Relaxed crystal structures

Mn4B3C (Pm), relaxed in r2SCAN:
{"group": "Pm", "cell": {"a": 5.58, "b": 2.883, "c": 4.1, "beta": 90.3}, "sites": [["Mn", "1a", 0.175, 0, 0.122], ["Mn", "1b", 0.3263, 0.5, 0.6289], ["Mn", "1b", 0.8252, 0.5, 0.8898], ["Mn", "1a", 0.6745, 0, 0.3869], ["C", "1a", 0.0342, 0, 0.6117], ["B", "1b", 0.4647, 0.5, 0.1257], ["B", "1b", 0.9674, 0.5, 0.4005], ["B", "1a", 0.537, 0, 0.8911]]}

Mn2BC (Cmcm), relaxed in r2SCAN:
{"group": "Cmcm", "cell": {"a": 2.947, "b": 15.758, "c": 2.929}, "sites": [["Mn", "4c", 0, 0.0699, 0.25], ["Mn", "4c", 0, 0.3133, 0.25], ["B", "4c", 0, 0.4671, 0.25], ["C", "4c", 0, 0.1863, 0.25]]}

MnPdC (R3m), relaxed in r2SCAN:
{"group": "R3m", "cell": {"a": 3.041, "c": 12.892}, "sites": [["Mn", "3a", 0, 0, 0], ["Pd", "3a", 0, 0, 0.4989], ["C", "3a", 0, 0, 0.7221]]}

MgMn3C4 (P-43m), relaxed in r2SCAN:
{"group": "P-43m", "cell": {"a": 4.518}, "sites": [["Mg", "1a", 0, 0, 0], ["Mn", "3c", 0, 0.5, 0.5], ["C", "4e", 0.2752, 0.2752, 0.2752]]}

Mn4Si3C (P-43m), relaxed in r2SCAN:
{"group": "P-43m", "cell": {"a": 5.176}, "sites": [["C", "1a", 0, 0, 0], ["Si", "3c", 0, 0.5, 0.5], ["Mn", "4e", 0.2103, 0.2103, 0.2103]]}

CaMn3C4 (P-43m), relaxed in r2SCAN:
{"group": "P-43m", "cell": {"a": 4.661}, "sites": [["Ca", "1a", 0, 0, 0], ["Mn", "3c", 0, 0.5, 0.5], ["C", "4e", 0.2934, 0.2934, 0.2934]]}
